Relaxed surfaces of W2Se2IBr (P-4m2)

Miller indices refer to the conventional cell with roughly a = 7.2 Å, c = 10.2 Å. A slab's termination, or an adsorbate's site, needn't be the most stable one. Unless it was free, the lattice is the bulk crystal's, which may come from another functional.

A (001) slab (8 Br, 8 I, 16 Se and 16 W atoms), relaxed in r2SCAN+rVV10:
48
Lattice="7.1956 0 0 0 7.1956 0 0 0 32.7851" pbc="T T F"
Se 0 1.662 7.01
Se 0 5.534 7.01
Br 3.598 1.996 7.119
Br 3.598 5.199 7.119
W 1.417 3.598 7.631
W 5.779 3.598 7.631
W 0 2.201 9.508
W 0 4.995 9.508
I 1.816 0 9.847
I 5.379 0 9.847
Se 1.997 3.598 10
Se 5.198 3.598 10
Se 3.598 2.009 12.423
Se 3.598 5.187 12.423
I 0 1.806 12.467
I 0 5.389 12.467
W 2.217 0 12.834
W 4.978 0 12.834
W 3.598 1.403 14.819
W 3.598 5.793 14.819
Se 1.614 0 15.239
Se 5.582 0 15.239
Br 1.887 3.598 15.191
Br 5.309 3.598 15.191
Se 0 1.614 17.546
Se 0 5.582 17.546
Br 3.598 1.887 17.594
Br 3.598 5.309 17.594
W 1.403 3.598 17.966
W 5.793 3.598 17.966
W 0 2.217 19.951
W 0 4.978 19.951
I 1.806 0 20.318
I 5.389 0 20.318
Se 2.009 3.598 20.362
Se 5.187 3.598 20.362
Se 3.598 1.997 22.785
Se 3.598 5.198 22.785
I 0 1.816 22.938
I 0 5.379 22.938
W 2.201 0 23.278
W 4.995 0 23.278
W 3.598 1.417 25.154
W 3.598 5.779 25.154
Br 1.996 3.598 25.666
Br 5.199 3.598 25.666
Se 1.662 0 25.775
Se 5.534 0 25.775

A (111) slab (12 Br, 12 I, 24 Se and 24 W atoms), relaxed in r2SCAN+rVV10:
72
Lattice="10.1761 0 0 5.0881 11.3056 0 0 0 29.889" pbc="T T F"
Se 11.073 4.909 7.213
W 3.223 5.185 7.93
Se 3.795 7.536 8.286
I 8.862 7.492 8.284
Br 1.362 1.677 8.707
W 11.574 6.857 8.777
I 11.372 9.646 9.427
Se 6.226 9.607 9.478
Se 4.027 3.675 9.633
W 11.683 4.216 9.631
Br 9.038 3.876 9.895
W 8.603 9.702 10.166
W 3.498 6.041 10.401
Se 4.025 0.712 10.799
I 6.373 6.162 10.785
W 1.6 0.194 11.021
Br 9.084 0.602 10.997
Se 11.301 6.189 11.1
Se 6.339 2.621 11.801
W 6.646 8.869 11.856
Br 1.304 2.765 11.972
I 13.951 8.466 11.994
Se 9.051 8.252 12.086
W 8.702 2.855 12.447
W 8.663 10.593 12.788
I 3.822 5.002 13.112
Se 9.08 5.181 13.172
W 6.687 4.587 13.285
Br 11.406 10.681 13.311
Se 6.283 10.805 13.36
W 6.67 1.959 14.175
I 6.377 7.309 14.3
Se 11.281 7.261 14.269
Se 9.062 1.415 14.416
Br 3.918 1.526 14.376
W 3.518 7.43 14.772
W 8.606 3.732 15.117
Br 9.006 9.636 15.513
Se 14.15 9.747 15.473
Se 6.193 3.901 15.62
I 11.465 3.853 15.589
W 11.759 9.203 15.714
Se 1.195 0.357 16.529
Br 6.318 0.481 16.578
W 11.775 6.575 16.604
Se 3.992 5.981 16.717
I 8.91 6.16 16.777
W 3.574 0.569 17.101
W 13.79 8.307 17.442
Se 3.963 2.91 17.803
I 8.863 2.696 17.895
Br 6.393 8.397 17.917
W 1.558 2.293 18.033
Se 11.427 8.541 18.088
Se 6.213 4.973 18.789
Br 14.172 10.56 18.892
W 6.688 10.968 18.868
I 11.461 4.999 19.104
Se 9.113 10.45 19.09
W 8.586 5.12 19.488
W 3.515 1.46 19.723
Br 3.95 7.286 19.994
W 6.595 6.946 20.258
Se 9.115 7.487 20.256
Se 1.138 1.555 20.411
I 6.284 1.516 20.462
W 6.486 4.304 21.112
Br 6.45 9.485 21.182
Se 8.883 3.626 21.603
I 3.774 3.67 21.605
W 8.311 5.977 21.959
Se 5.985 6.253 22.676

A (001) slab (12 Br, 12 I, 24 Se and 24 W atoms), relaxed in r2SCAN+rVV10 with the first 24 atoms held:
72
Lattice="7.1956 0 0 0 7.1956 0 0 0 42.8811" pbc="T T F"
Se 0 1.631 17.466
Se 0 5.565 17.466
Br 3.598 1.913 17.585
Br 3.598 5.282 17.585
W 1.407 3.598 17.892
W 5.789 3.598 17.892
W 0 2.216 19.858
W 0 4.98 19.858
I 1.793 0 20.16
I 5.403 0 20.16
Se 1.996 3.598 20.276
Se 5.199 3.598 20.276
Se 3.598 1.996 22.605
Se 3.598 5.199 22.605
I 0 1.793 22.721
I 0 5.403 22.721
W 2.216 0 23.023
W 4.98 0 23.023
W 3.598 1.407 24.989
W 3.598 5.789 24.989
Br 1.913 3.598 25.297
Br 5.282 3.598 25.297
Se 1.631 0 25.415
Se 5.565 0 25.415
Se 0 1.661 6.964
Se 0 5.534 6.964
Br 3.598 1.996 7.072
Br 3.598 5.2 7.072
W 1.417 3.598 7.584
W 5.778 3.598 7.584
W 0 2.201 9.462
W 0 4.994 9.462
I 1.816 0 9.8
I 5.38 0 9.8
Se 1.998 3.598 9.954
Se 5.198 3.598 9.954
I 0 1.805 12.422
Se 3.598 2.009 12.377
Se 3.598 5.187 12.377
I 0 5.39 12.422
W 2.218 0 12.79
W 4.978 0 12.79
W 3.598 1.404 14.773
W 3.598 5.792 14.773
Br 1.894 3.598 15.135
Br 5.302 3.598 15.135
Se 1.615 0 15.197
Se 5.58 0 15.197
Se 0 1.615 27.684
Br 3.598 1.894 27.746
Br 3.598 5.302 27.746
Se 0 5.58 27.684
W 1.404 3.598 28.108
W 5.792 3.598 28.108
W 0 2.218 30.092
W 0 4.978 30.092
I 1.805 0 30.459
I 5.39 0 30.459
Se 2.009 3.598 30.504
Se 5.187 3.598 30.504
Se 3.598 1.998 32.927
Se 3.598 5.198 32.927
I 0 1.816 33.081
I 0 5.38 33.081
W 2.201 0 33.42
W 4.994 0 33.42
W 3.598 1.417 35.297
W 3.598 5.778 35.297
Br 1.996 3.598 35.809
Br 5.2 3.598 35.809
Se 1.661 0 35.917
Se 5.534 0 35.917
